Relaxed surfaces of Fe3Ir2 (I4/mmm)

Miller indices refer to the conventional cell with roughly a = 3.0 Å, c = 14.9 Å. A slab's termination, or an adsorbate's site, needn't be the most stable one. Unless it was free, the lattice is the bulk crystal's, which may come from another functional.

A (105) slab (18 Fe and 12 Ir atoms, net moment 68.6 μB), relaxed in r2SCAN:
30
Lattice="2.9522 0 0 -1.4761 10.5891 0 0 0 24.9824" pbc="T T F"
Fe 1.476 2.398 7.09
Fe 0 8.733 7.139
Fe 1.476 6.609 7.202
Ir 0 0.269 7.28
Ir 0 4.526 7.327
Fe 1.476 0.317 9.285
Ir 0 2.449 9.325
Fe 0 6.627 9.269
Ir 1.476 8.728 9.281
Fe 1.476 4.581 9.358
Ir 0 0.385 11.44
Fe 0 4.561 11.415
Ir 1.476 6.698 11.42
Fe 0 8.835 11.423
Fe 1.476 2.52 11.458
Fe 0 2.498 13.524
Ir 1.476 4.633 13.542
Fe 1.476 0.457 13.567
Fe 0 6.772 13.559
Ir 1.476 8.909 13.563
Fe 0 0.437 15.625
Ir 1.476 2.569 15.658
Fe 0 4.701 15.698
Ir 1.476 6.88 15.702
Fe 0 8.98 15.714
Ir 1.476 0.492 17.656
Ir 1.476 4.749 17.703
Fe 0 6.874 17.844
Fe 1.476 8.998 17.78
Fe 0 2.62 17.892

A (103) slab (15 Fe and 10 Ir atoms, net moment 57.5 μB), relaxed in r2SCAN:
25
Lattice="2.9522 0 0 -1.4761 8.7902 0 0 0 26.505" pbc="T T F"
Fe 0 2.741 7.311
Ir 1.476 0.7 7.798
Fe 1.476 7.345 7.997
Ir 0 5.291 8.635
Fe 1.476 3.239 9.172
Fe 0 1.221 9.751
Ir 0 7.898 10.164
Fe 1.476 5.82 10.613
Ir 0 3.73 11.243
Fe 1.476 1.67 11.746
Fe 1.476 8.477 12.238
Ir 0 6.404 12.701
Fe 1.476 4.328 13.252
Ir 0 2.253 13.804
Fe 1.476 0.18 14.267
Fe 1.476 6.987 14.759
Ir 0 4.927 15.262
Fe 1.476 2.837 15.892
Ir 0 0.759 16.341
Fe 0 7.435 16.754
Fe 1.476 5.418 17.333
Ir 0 3.366 17.87
Fe 1.476 1.312 18.508
Ir 1.476 7.957 18.707
Fe 0 5.916 19.194

A (107) slab (21 Fe and 14 Ir atoms, net moment 80.8 μB), relaxed in r2SCAN:
35
Lattice="2.9522 0 0 -1.4761 12.8228 0 0 0 26.2976" pbc="T T F"
Fe 0 7.355 7.216
Ir 1.476 9.354 7.665
Fe 0 11.461 7.79
Ir 0 0.653 8.398
Fe 1.476 2.702 8.62
Fe 0 4.736 8.864
Ir 1.476 6.822 9.206
Fe 0 8.997 9.653
Ir 1.476 11.104 10.018
Fe 1.476 0.384 10.411
Fe 0 2.413 10.67
Ir 1.476 4.508 10.999
Fe 0 6.619 11.373
Ir 1.476 8.718 11.769
Fe 0 10.83 12.132
Fe 0 0.026 12.426
Ir 1.476 2.139 12.794
Fe 0 4.235 13.149
Ir 1.476 6.331 13.504
Fe 0 8.445 13.871
Fe 1.476 10.463 14.166
Ir 0 12.575 14.528
Fe 0 1.851 14.924
Ir 1.476 3.962 15.299
Fe 0 6.058 15.628
Fe 1.476 8.086 15.887
Ir 0 10.189 16.28
Fe 1.476 12.296 16.644
Ir 1.476 1.648 17.091
Fe 0 3.735 17.434
Fe 1.476 5.768 17.678
Ir 0 7.817 17.9
Fe 1.476 9.832 18.508
Ir 0 11.939 18.633
Fe 0 1.115 19.082

A (101) slab (15 Fe and 10 Ir atoms, net moment 57.9 μB), relaxed in r2SCAN with the first 9 atoms held:
25
Lattice="2.9522 0 0 -1.4761 7.7354 0 0 0 28.2196" pbc="T T F"
Ir 1.476 0.675 11.802
Fe 1.476 3.573 12.366
Fe 1.476 6.609 12.956
Fe 0 1.909 13.546
Ir 0 4.807 14.109
Ir 1.476 0.112 14.7
Fe 1.476 3.009 15.264
Fe 1.476 6.045 15.854
Fe 0 1.346 16.444
Fe 1.476 7.705 7.272
Fe 0 3.251 7.857
Ir 0 5.932 8.314
Ir 1.476 1.321 8.829
Fe 1.476 4.161 9.513
Fe 1.476 7.184 10.009
Fe 0 2.466 10.659
Ir 0 5.397 11.238
Ir 0 4.273 17.011
Ir 0 7.262 17.558
Fe 1.476 2.464 18.163
Fe 1.476 5.474 18.878
Fe 0 0.733 19.322
Ir 0 3.592 19.876
Ir 0 6.766 20.422
Fe 1.476 1.817 20.936
